Relaxed structures: Fm-3m Pt(111) on C2/m CuAl(001)

15 cells of Pt(111) on 4 of CuAl(001), with [10-1] along [010]; the film is strained by −1.0% and −2.7% in the plane and +2.7% along its normal. The learned potential PET-MAD placed the film on the substrate, for up to three pairs of terminations. DFT then relaxed up to 6 Å on each side of the interface, with the rest of the substrate held and the rest of the film rigid, and the same atoms of each slab alone.

The interface (Al60Cu60Pt90), relaxed in r2SCAN+rVV10:
210
Lattice="8.1243 0 0 4.0622 11.932 0 0 0 43.2" pbc="T T F"
Cu 4.061 2.421 7.037
Cu 8.124 2.421 7.037
Cu 6.093 8.387 7.037
Cu 10.155 8.387 7.037
Cu 2.027 4.031 7.085
Cu 6.089 4.031 7.085
Cu 4.058 9.997 7.085
Cu 8.12 9.997 7.085
Al 4.059 0.181 8.163
Al 8.121 0.181 8.163
Al 2.029 2.011 8.235
Al 6.091 2.011 8.235
Al 6.09 6.147 8.163
Al 10.152 6.147 8.163
Al 4.06 7.977 8.235
Al 8.123 7.977 8.235
Al 4.056 4.26 8.573
Al 8.118 4.26 8.573
Al 6.087 10.226 8.573
Al 10.149 10.226 8.573
Cu 2.03 0.346 9.903
Cu 6.092 0.346 9.903
Cu 4.06 1.959 9.9
Cu 8.122 1.959 9.9
Cu 4.061 6.312 9.903
Cu 8.123 6.312 9.903
Cu 6.091 7.925 9.9
Cu 10.153 7.925 9.9
Al 2.031 5.558 11.124
Al 6.093 5.558 11.124
Al 4.062 11.524 11.124
Al 8.124 11.524 11.124
Al 2.03 2.704 11.177
Al 6.092 2.704 11.177
Cu 4.059 4.131 11.166
Cu 8.121 4.131 11.166
Al 4.061 8.67 11.177
Al 8.123 8.67 11.177
Cu 6.09 10.097 11.166
Cu 10.153 10.097 11.166
Cu 2.031 0.349 12.431
Cu 6.093 0.349 12.431
Cu 4.062 6.315 12.431
Cu 8.124 6.315 12.431
Cu 4.062 1.987 12.498
Cu 8.124 1.987 12.498
Cu 6.093 7.953 12.498
Cu 10.155 7.953 12.498
Al 4.062 4.069 13.742
Al 8.124 4.069 13.742
Al 6.093 10.035 13.742
Al 10.155 10.035 13.742
Al 4.062 0.113 13.958
Al 8.124 0.113 13.958
Al 6.093 6.079 13.958
Al 10.155 6.079 13.958
Al 2.031 2.123 14.173
Al 6.093 2.123 14.173
Al 4.062 8.088 14.173
Al 8.124 8.088 14.173
Cu 2.031 4.204 15.417
Cu 6.093 4.204 15.417
Cu 4.062 10.17 15.417
Cu 8.124 10.17 15.417
Cu 4.062 5.842 15.485
Cu 8.124 5.842 15.485
Cu 6.093 11.808 15.485
Cu 10.155 11.808 15.485
Al 4.062 3.508 16.737
Al 8.124 3.508 16.737
Al 6.093 9.474 16.737
Al 10.155 9.474 16.737
Al 4.062 0.62 16.788
Al 8.124 0.62 16.788
Cu 2.031 2.064 16.763
Cu 6.093 2.064 16.763
Al 6.093 6.586 16.788
Al 10.155 6.586 16.788
Cu 4.062 8.03 16.763
Cu 8.124 8.03 16.763
Cu 4.06 10.201 18.031
Cu 2.028 4.248 18.061
Cu 6.089 4.248 18.061
Cu 4.06 5.877 18.097
Cu 8.121 5.86 18.094
Cu 8.123 10.159 18.078
Cu 6.078 11.834 18.077
Cu 10.168 11.834 18.077
Al 2.012 1.983 19.342
Al 6.106 1.984 19.344
Al 4.062 7.933 19.368
Al 8.123 7.892 19.373
Al 4.065 0.07 19.642
Al 8.121 4.021 19.597
Al 4.059 4.069 19.628
Al 6.045 9.989 19.582
Al 10.2 9.984 19.582
Al 8.122 0.062 19.75
Al 6.093 6.01 19.811
Al 10.156 6.005 19.813
Cu 4.055 2.077 20.871
Cu 8.123 9.79 20.86
Cu 8.118 2.138 21.038
Cu 2.036 3.772 21.033
Cu 6.08 3.784 21.036
Cu 6.095 8.084 21.013
Cu 10.14 8.073 21.016
Cu 4.06 9.7 21.076
Cu 8.127 11.89 22.073
Cu 4.053 11.889 22.191
Al 2.032 1.494 22.41
Al 6.083 1.512 22.404
Cu 2.043 5.906 22.36
Cu 6.113 5.942 22.357
Al 6.095 10.345 22.439
Al 10.145 10.324 22.434
Al 8.12 4.266 22.493
Al 4.057 7.598 22.48
Al 4.048 3.563 22.715
Al 8.115 8.213 22.658
Pt 8.103 2.286 24.03
Pt 4.037 9.533 24.098
Pt 5.44 11.877 24.373
Pt 10.753 11.874 24.357
Pt 6.731 4.683 24.52
Pt 9.456 4.695 24.537
Pt 2.677 7.136 24.516
Pt 5.399 7.13 24.522
Pt 2.694 2.374 24.577
Pt 5.38 2.368 24.574
Pt 6.76 9.44 24.577
Pt 9.43 9.442 24.57
Pt 8.095 11.872 24.58
Pt 4.034 4.833 24.672
Pt 8.092 6.997 24.655
Pt 8.096 0.754 26.71
Pt 4.037 7.938 26.836
Pt 5.367 10.299 26.816
Pt 10.831 10.302 26.809
Pt 2.666 0.722 26.891
Pt 5.407 0.725 26.886
Pt 1.307 3.103 26.868
Pt 6.768 3.109 26.863
Pt 9.463 7.887 26.945
Pt 8.101 10.269 26.942
Pt 4.037 3.12 26.961
Pt 2.672 5.518 26.962
Pt 5.404 5.517 26.962
Pt 8.1 5.467 26.974
Pt 6.737 7.886 26.952
Pt 1.323 1.522 29.186
Pt 4.04 1.53 29.231
Pt 6.756 1.525 29.184
Pt 2.678 3.918 29.248
Pt 5.401 3.919 29.248
Pt 8.101 3.899 29.244
Pt 4.039 6.336 29.239
Pt 5.383 8.722 29.208
Pt 10.818 8.723 29.205
Pt 4.039 11.098 29.172
Pt 6.738 11.086 29.225
Pt 9.466 11.088 29.222
Pt 6.747 6.317 29.265
Pt 9.455 6.316 29.264
Pt 8.101 8.708 29.252
Pt 1.335 0.007 31.539
Pt 4.043 0.007 31.539
Pt 6.751 0.007 31.539
Pt 2.689 2.393 31.539
Pt 5.397 2.393 31.539
Pt 8.105 2.393 31.539
Pt 4.043 4.78 31.539
Pt 6.751 4.78 31.539
Pt 9.459 4.78 31.539
Pt 2.689 7.166 31.539
Pt 5.397 7.166 31.539
Pt 8.105 7.166 31.539
Pt 4.043 9.552 31.539
Pt 6.751 9.552 31.539
Pt 9.459 9.552 31.539
Pt 2.689 0.802 33.852
Pt 5.397 0.802 33.852
Pt 8.105 0.802 33.852
Pt 1.335 3.188 33.852
Pt 4.043 3.188 33.852
Pt 6.751 3.188 33.852
Pt 2.689 5.575 33.852
Pt 5.397 5.575 33.852
Pt 8.105 5.575 33.852
Pt 4.043 7.961 33.852
Pt 6.751 7.961 33.852
Pt 9.459 7.961 33.852
Pt 5.397 10.347 33.852
Pt 8.105 10.347 33.852
Pt 10.813 10.347 33.852
Pt 1.334 1.591 36.206
Pt 4.042 1.591 36.206
Pt 6.75 1.591 36.206
Pt 2.688 3.977 36.206
Pt 5.396 3.977 36.206
Pt 8.104 3.977 36.206
Pt 4.042 6.363 36.206
Pt 6.75 6.363 36.206
Pt 9.459 6.363 36.206
Pt 5.396 8.75 36.206
Pt 8.104 8.75 36.206
Pt 10.813 8.75 36.206
Pt 4.042 11.136 36.206
Pt 6.75 11.136 36.206
Pt 9.459 11.136 36.206

The strained slab of Fm-3m Pt(111) alone (Pt90), relaxed in r2SCAN+rVV10:
90
Lattice="8.1243 0 0 4.0622 11.932 0 0 0 25.6" pbc="T T F"
Pt 1.315 1.429 6.945
Pt 4.023 1.429 6.945
Pt 6.731 1.429 6.945
Pt 2.669 3.815 6.945
Pt 5.377 3.816 6.945
Pt 8.085 3.816 6.945
Pt 4.023 6.202 6.945
Pt 6.731 6.202 6.945
Pt 9.439 6.202 6.944
Pt 5.377 8.588 6.945
Pt 8.085 8.588 6.945
Pt 10.793 8.588 6.944
Pt 4.023 10.975 6.945
Pt 6.731 10.975 6.945
Pt 9.439 10.975 6.945
Pt 2.675 1.829 9.316
Pt 5.383 1.829 9.316
Pt 8.091 1.829 9.316
Pt 4.029 4.216 9.316
Pt 6.737 4.216 9.316
Pt 9.445 4.216 9.316
Pt 2.675 6.602 9.316
Pt 5.384 6.602 9.316
Pt 8.092 6.602 9.316
Pt 4.03 8.989 9.316
Pt 6.738 8.989 9.316
Pt 9.446 8.989 9.316
Pt 5.383 11.375 9.316
Pt 8.091 11.375 9.316
Pt 10.8 11.375 9.316
Pt 1.328 1.995 11.657
Pt 4.036 1.995 11.657
Pt 6.745 1.995 11.657
Pt 2.682 4.382 11.657
Pt 5.39 4.382 11.657
Pt 8.098 4.382 11.657
Pt 4.037 6.768 11.657
Pt 6.745 6.768 11.657
Pt 9.453 6.768 11.657
Pt 5.391 9.154 11.657
Pt 8.099 9.154 11.657
Pt 10.807 9.154 11.657
Pt 4.037 11.541 11.657
Pt 6.745 11.541 11.657
Pt 9.453 11.541 11.657
Pt 2.685 2.321 14.009
Pt 5.394 2.321 14.009
Pt 8.102 2.321 14.009
Pt 4.04 4.707 14.009
Pt 6.748 4.707 14.009
Pt 9.456 4.707 14.009
Pt 2.685 7.094 14.009
Pt 5.394 7.094 14.009
Pt 8.102 7.094 14.009
Pt 4.04 9.48 14.009
Pt 6.748 9.48 14.009
Pt 9.456 9.48 14.009
Pt 5.394 11.867 14.009
Pt 8.102 11.867 14.009
Pt 10.81 11.867 14.009
Pt 2.686 0.73 16.322
Pt 5.394 0.73 16.322
Pt 8.102 0.73 16.322
Pt 1.332 3.116 16.322
Pt 4.04 3.116 16.322
Pt 6.748 3.116 16.322
Pt 2.686 5.502 16.322
Pt 5.394 5.502 16.322
Pt 8.102 5.502 16.322
Pt 4.04 7.889 16.322
Pt 6.748 7.889 16.322
Pt 9.456 7.889 16.322
Pt 5.394 10.275 16.322
Pt 8.102 10.275 16.322
Pt 10.81 10.275 16.322
Pt 1.331 1.518 18.676
Pt 4.039 1.518 18.676
Pt 6.747 1.518 18.676
Pt 2.685 3.905 18.676
Pt 5.393 3.905 18.676
Pt 8.101 3.905 18.676
Pt 4.039 6.291 18.676
Pt 6.747 6.291 18.676
Pt 9.455 6.291 18.676
Pt 5.393 8.677 18.676
Pt 8.101 8.677 18.676
Pt 10.809 8.677 18.676
Pt 4.039 11.064 18.676
Pt 6.747 11.064 18.676
Pt 9.455 11.064 18.676

The interface (Al60Cu60Pt90), relaxed in r2SCAN+rVV10:
210
Lattice="8.1243 0 0 4.0622 11.932 0 0 0 43.2" pbc="T T F"
Cu 4.055 0.29 7.131
Cu 8.117 0.29 7.131
Al 2.024 1.685 7.125
Al 6.087 1.685 7.125
Cu 6.086 6.256 7.131
Cu 10.148 6.256 7.131
Al 4.056 7.652 7.125
Al 8.118 7.652 7.125
Al 4.056 4.882 7.271
Al 8.119 4.882 7.271
Al 6.088 10.848 7.271
Al 10.15 10.848 7.271
Cu 4.058 2.494 8.276
Cu 8.12 2.494 8.276
Cu 2.026 4.038 8.322
Cu 6.088 4.038 8.322
Cu 6.089 8.46 8.276
Cu 10.151 8.46 8.276
Cu 4.057 10.004 8.322
Cu 8.119 10.004 8.322
Al 4.062 0.186 9.618
Al 8.124 0.186 9.618
Al 6.093 6.152 9.618
Al 10.155 6.152 9.618
Al 2.03 2.207 9.863
Al 6.092 2.207 9.863
Al 4.061 8.173 9.863
Al 8.123 8.173 9.863
Al 4.058 4.18 10.109
Al 8.12 4.18 10.109
Al 6.089 10.146 10.109
Al 10.152 10.146 10.109
Cu 2.03 0.324 11.324
Cu 6.092 0.324 11.324
Cu 4.061 6.29 11.324
Cu 8.123 6.29 11.324
Cu 4.061 1.933 11.357
Cu 8.123 1.933 11.357
Cu 6.092 7.899 11.357
Cu 10.154 7.899 11.357
Cu 4.062 4.128 12.639
Cu 8.124 4.128 12.639
Al 2.031 5.571 12.613
Al 6.093 5.571 12.613
Cu 6.093 10.094 12.639
Cu 10.155 10.094 12.639
Al 4.062 11.537 12.613
Al 8.124 11.537 12.613
Al 2.031 2.684 12.664
Al 6.093 2.684 12.664
Al 4.062 8.65 12.664
Al 8.124 8.65 12.664
Cu 2.031 0.349 13.917
Cu 6.093 0.349 13.917
Cu 4.062 6.315 13.917
Cu 8.124 6.315 13.917
Cu 4.062 1.987 13.984
Cu 8.124 1.987 13.984
Cu 6.093 7.953 13.984
Cu 10.155 7.953 13.984
Al 4.062 4.069 15.228
Al 8.124 4.069 15.228
Al 6.093 10.035 15.228
Al 10.155 10.035 15.228
Al 4.062 0.113 15.444
Al 8.124 0.113 15.444
Al 6.093 6.079 15.444
Al 10.155 6.079 15.444
Al 2.031 2.123 15.659
Al 6.093 2.123 15.659
Al 4.062 8.088 15.659
Al 8.124 8.088 15.659
Cu 2.031 4.204 16.903
Cu 6.093 4.204 16.903
Cu 4.062 10.17 16.903
Cu 8.124 10.17 16.903
Cu 4.062 5.842 16.971
Cu 8.124 5.842 16.971
Cu 6.093 11.808 16.971
Cu 10.155 11.808 16.971
Al 4.061 3.439 18.163
Al 8.124 3.43 18.197
Al 10.162 6.653 18.249
Cu 4.069 8.073 18.217
Cu 8.136 8.075 18.21
Cu 2.026 1.994 18.278
Cu 6.1 1.996 18.26
Al 6.094 6.653 18.279
Al 10.167 9.588 18.314
Al 4.083 0.534 18.37
Al 8.105 0.517 18.382
Al 6.101 9.567 18.376
Cu 6.111 4.198 19.428
Cu 4.058 5.802 19.425
Cu 8.137 5.817 19.413
Cu 2.009 4.2 19.463
Cu 6.102 11.798 19.608
Cu 4.085 10.267 19.781
Cu 8.136 10.277 19.75
Cu 10.158 11.838 19.79
Al 7.982 7.946 20.647
Al 4.131 7.9 20.664
Al 1.95 2.049 20.825
Al 6.128 2.071 20.875
Al 4.061 3.946 20.927
Al 10.138 6.022 21.048
Al 8.107 4.146 21.12
Al 6.127 5.961 21.055
Al 10.147 9.805 21.128
Al 6.199 10.204 21.431
Al 11.799 11.904 21.991
Al 8.543 11.746 22.219
Cu 5.986 7.919 22.343
Cu 4.007 2.138 22.397
Pt 4.071 5.977 22.447
Cu 4.128 9.47 22.416
Cu 8.116 2.334 22.52
Cu 2.112 3.951 22.476
Cu 5.957 3.991 22.484
Cu 10.346 7.883 22.493
Pt 8.162 6.284 22.571
Cu 8.166 9.181 22.642
Pt 2.025 0.398 22.685
Pt 10.309 10.579 23.583
Pt 5.058 1.067 24.416
Pt 3.995 3.636 24.384
Pt 7.87 0.828 24.457
Pt 2.249 5.697 24.452
Pt 3.877 7.91 24.488
Pt 5.019 10.455 24.503
Pt 7.682 10.759 24.509
Pt 1.19 3.196 24.636
Pt 6.663 3.242 24.651
Pt 9.229 8.099 24.698
Pt 6.601 8.204 24.657
Pt 6.516 0.136 26.704
Pt 6.544 4.935 26.712
Pt 3.85 4.961 26.728
Pt 1.134 0.165 26.769
Pt 3.8 0.225 26.787
Pt 2.516 2.562 26.801
Pt 5.176 2.572 26.79
Pt 9.221 4.922 26.781
Pt 2.488 7.301 26.827
Pt 5.194 7.286 26.763
Pt 7.879 7.277 26.835
Pt 3.781 9.696 26.755
Pt 9.216 9.765 26.764
Pt 7.914 2.503 26.89
Pt 6.51 9.742 26.881
Pt 1.129 1.716 29.141
Pt 3.832 1.737 29.112
Pt 6.524 1.718 29.129
Pt 2.476 4.121 29.139
Pt 5.179 4.122 29.101
Pt 7.886 4.111 29.13
Pt 3.832 6.494 29.108
Pt 6.534 6.484 29.093
Pt 9.242 6.489 29.122
Pt 5.172 8.877 29.142
Pt 10.594 8.886 29.103
Pt 6.531 11.284 29.131
Pt 9.247 11.269 29.097
Pt 11.938 11.268 29.099
Pt 7.889 8.891 29.15
Pt 2.465 0.87 31.434
Pt 5.173 0.87 31.434
Pt 7.881 0.87 31.434
Pt 1.111 3.257 31.434
Pt 3.819 3.257 31.434
Pt 6.527 3.257 31.434
Pt 2.465 5.643 31.434
Pt 5.173 5.643 31.434
Pt 7.881 5.643 31.434
Pt 3.819 8.03 31.434
Pt 6.527 8.03 31.434
Pt 9.235 8.03 31.434
Pt 5.173 10.416 31.434
Pt 7.881 10.416 31.434
Pt 10.589 10.416 31.434
Pt 1.111 0.075 33.748
Pt 3.82 0.075 33.748
Pt 6.528 0.075 33.748
Pt 2.465 2.462 33.748
Pt 5.173 2.462 33.748
Pt 7.882 2.462 33.748
Pt 3.82 4.848 33.748
Pt 6.528 4.848 33.748
Pt 9.236 4.848 33.748
Pt 2.465 7.234 33.748
Pt 5.173 7.234 33.748
Pt 7.882 7.234 33.748
Pt 3.819 9.621 33.748
Pt 6.528 9.621 33.748
Pt 9.236 9.621 33.748
Pt 1.111 1.673 36.101
Pt 3.819 1.673 36.101
Pt 6.527 1.673 36.101
Pt 2.465 4.059 36.101
Pt 5.173 4.059 36.101
Pt 7.881 4.059 36.101
Pt 3.819 6.446 36.101
Pt 6.527 6.446 36.101
Pt 9.235 6.446 36.101
Pt 5.173 8.832 36.101
Pt 7.881 8.832 36.101
Pt 10.589 8.832 36.101
Pt 3.819 11.219 36.101
Pt 6.527 11.219 36.101
Pt 9.235 11.219 36.101

The interface (Al60Cu60Pt90), relaxed in r2SCAN+rVV10:
210
Lattice="8.1243 0 0 4.0622 11.932 0 0 0 43.2" pbc="T T F"
Al 4.06 0.045 7.143
Al 8.122 0.045 7.143
Al 6.091 6.011 7.143
Al 10.153 6.011 7.143
Al 2.025 2.29 7.152
Al 6.088 2.29 7.152
Al 4.056 8.256 7.152
Al 8.119 8.256 7.152
Al 4.056 4.137 7.507
Al 8.118 4.137 7.507
Al 6.087 10.103 7.507
Al 10.149 10.103 7.507
Cu 2.03 0.354 8.707
Cu 6.092 0.354 8.707
Cu 4.059 1.963 8.743
Cu 8.121 1.963 8.743
Cu 4.061 6.32 8.707
Cu 8.123 6.32 8.707
Cu 6.09 7.929 8.743
Cu 10.152 7.929 8.743
Al 2.03 5.584 10.018
Al 6.092 5.584 10.018
Al 4.061 11.55 10.018
Al 8.123 11.55 10.018
Al 2.029 2.708 10.053
Al 6.091 2.708 10.053
Cu 4.058 4.15 10.084
Cu 8.12 4.15 10.084
Al 4.06 8.674 10.053
Al 8.122 8.674 10.053
Cu 6.089 10.116 10.084
Cu 10.151 10.116 10.084
Cu 2.029 0.366 11.343
Cu 6.091 0.366 11.343
Cu 4.06 6.332 11.343
Cu 8.123 6.332 11.343
Cu 4.06 1.979 11.367
Cu 8.122 1.979 11.367
Cu 6.091 7.945 11.367
Cu 10.153 7.945 11.367
Al 4.062 4.069 12.614
Al 8.124 4.069 12.614
Al 6.093 10.035 12.614
Al 10.155 10.035 12.614
Al 4.062 0.113 12.829
Al 8.124 0.113 12.829
Al 6.093 6.079 12.829
Al 10.155 6.079 12.829
Al 2.031 2.123 13.045
Al 6.093 2.123 13.045
Al 4.062 8.088 13.045
Al 8.124 8.088 13.045
Cu 2.031 4.204 14.289
Cu 6.093 4.204 14.289
Cu 4.062 10.17 14.289
Cu 8.124 10.17 14.289
Cu 4.062 5.842 14.357
Cu 8.124 5.842 14.357
Cu 6.093 11.808 14.357
Cu 10.155 11.808 14.357
Cu 2.031 2.064 15.634
Cu 6.093 2.064 15.634
Al 4.062 3.508 15.609
Al 8.124 3.508 15.609
Cu 4.062 8.03 15.634
Cu 8.124 8.03 15.634
Al 6.093 9.474 15.609
Al 10.155 9.474 15.609
Al 4.062 0.62 15.66
Al 8.124 0.62 15.66
Al 6.093 6.586 15.66
Al 10.155 6.586 15.66
Cu 2.031 4.252 16.912
Cu 6.093 4.252 16.912
Cu 4.062 10.218 16.912
Cu 8.124 10.218 16.912
Cu 4.062 5.889 16.98
Cu 8.124 5.889 16.98
Cu 6.093 11.855 16.98
Cu 10.155 11.855 16.98
Al 2.027 2.007 18.212
Al 6.094 2.004 18.215
Al 4.058 7.913 18.236
Al 8.124 7.94 18.241
Al 4.064 4.012 18.448
Al 6.102 9.954 18.42
Al 10.146 9.96 18.423
Al 8.125 4.098 18.513
Al 8.129 0.077 18.56
Al 4.063 0.043 18.675
Al 2.048 6.006 18.683
Al 6.08 6.006 18.682
Cu 8.119 2.13 19.803
Cu 4.061 9.742 19.787
Cu 4.066 2.114 19.891
Cu 6.037 8.091 19.938
Cu 10.203 8.094 19.934
Cu 8.129 9.724 19.913
Cu 2.005 3.76 19.953
Cu 6.125 3.757 19.956
Cu 4.063 11.878 20.992
Al 2.035 1.379 21.139
Al 6.091 1.369 21.171
Al 4.065 4.436 21.239
Cu 2.033 5.923 21.229
Cu 6.098 5.921 21.229
Al 8.125 7.408 21.2
Al 6.105 10.44 21.204
Al 10.149 10.449 21.224
Cu 8.121 11.876 21.257
Cu 8.131 2.155 22.23
Cu 4.07 9.654 22.217
Cu 4.06 2.103 22.411
Cu 2.055 3.579 22.403
Cu 6.077 3.578 22.406
Al 8.126 4.893 22.429
Cu 6.112 8.219 22.422
Cu 10.145 8.22 22.414
Cu 8.126 9.698 22.426
Al 4.068 6.919 22.455
Pt 5.518 11.903 23.178
Pt 10.788 11.884 23.214
Pt 4.066 4.669 23.747
Pt 8.132 7.087 23.73
Pt 8.142 11.855 24.148
Pt 2.677 2.212 24.512
Pt 5.459 2.217 24.509
Pt 6.766 4.68 24.536
Pt 9.493 4.676 24.532
Pt 2.673 7.013 24.54
Pt 5.46 7.012 24.546
Pt 6.751 9.55 24.52
Pt 9.52 9.547 24.513
Pt 8.129 2.197 24.627
Pt 4.074 9.427 24.593
Pt 2.706 0.679 26.705
Pt 5.437 0.678 26.697
Pt 4.073 3.079 26.73
Pt 8.136 10.294 26.747
Pt 8.135 0.669 26.753
Pt 1.371 3.079 26.837
Pt 6.775 3.075 26.837
Pt 2.744 5.46 26.793
Pt 5.411 5.461 26.803
Pt 8.141 5.524 26.777
Pt 6.804 7.889 26.773
Pt 9.472 7.889 26.773
Pt 5.425 10.288 26.759
Pt 10.848 10.29 26.755
Pt 4.074 7.854 26.865
Pt 1.375 1.529 29.106
Pt 4.077 1.53 29.093
Pt 6.779 1.531 29.108
Pt 2.729 3.921 29.101
Pt 5.422 3.918 29.1
Pt 8.139 3.927 29.124
Pt 4.078 6.305 29.13
Pt 6.791 6.324 29.1
Pt 9.49 6.325 29.096
Pt 5.435 8.709 29.126
Pt 8.141 8.716 29.095
Pt 10.844 8.71 29.128
Pt 4.077 11.09 29.077
Pt 6.787 11.095 29.078
Pt 9.494 11.096 29.072
Pt 1.372 0.015 31.415
Pt 4.08 0.015 31.415
Pt 6.788 0.015 31.415
Pt 2.726 2.402 31.415
Pt 5.434 2.402 31.415
Pt 8.142 2.402 31.415
Pt 4.08 4.788 31.415
Pt 6.788 4.788 31.415
Pt 9.496 4.788 31.415
Pt 2.726 7.174 31.415
Pt 5.434 7.174 31.415
Pt 8.142 7.174 31.415
Pt 4.08 9.561 31.415
Pt 6.788 9.561 31.415
Pt 9.496 9.561 31.415
Pt 2.726 0.81 33.728
Pt 5.434 0.81 33.728
Pt 8.143 0.81 33.728
Pt 1.372 3.197 33.728
Pt 4.08 3.197 33.728
Pt 6.788 3.197 33.728
Pt 2.726 5.583 33.728
Pt 5.434 5.583 33.728
Pt 8.143 5.583 33.728
Pt 4.08 7.969 33.728
Pt 6.788 7.969 33.728
Pt 9.496 7.969 33.728
Pt 5.434 10.356 33.728
Pt 8.143 10.356 33.728
Pt 10.851 10.356 33.728
Pt 1.371 1.599 36.082
Pt 4.08 1.599 36.082
Pt 6.788 1.599 36.082
Pt 2.725 3.985 36.082
Pt 5.434 3.985 36.082
Pt 8.142 3.985 36.082
Pt 4.08 6.372 36.082
Pt 6.788 6.372 36.082
Pt 9.496 6.372 36.082
Pt 5.434 8.758 36.082
Pt 8.142 8.758 36.082
Pt 10.85 8.758 36.082
Pt 4.08 11.145 36.082
Pt 6.788 11.145 36.082
Pt 9.496 11.145 36.082
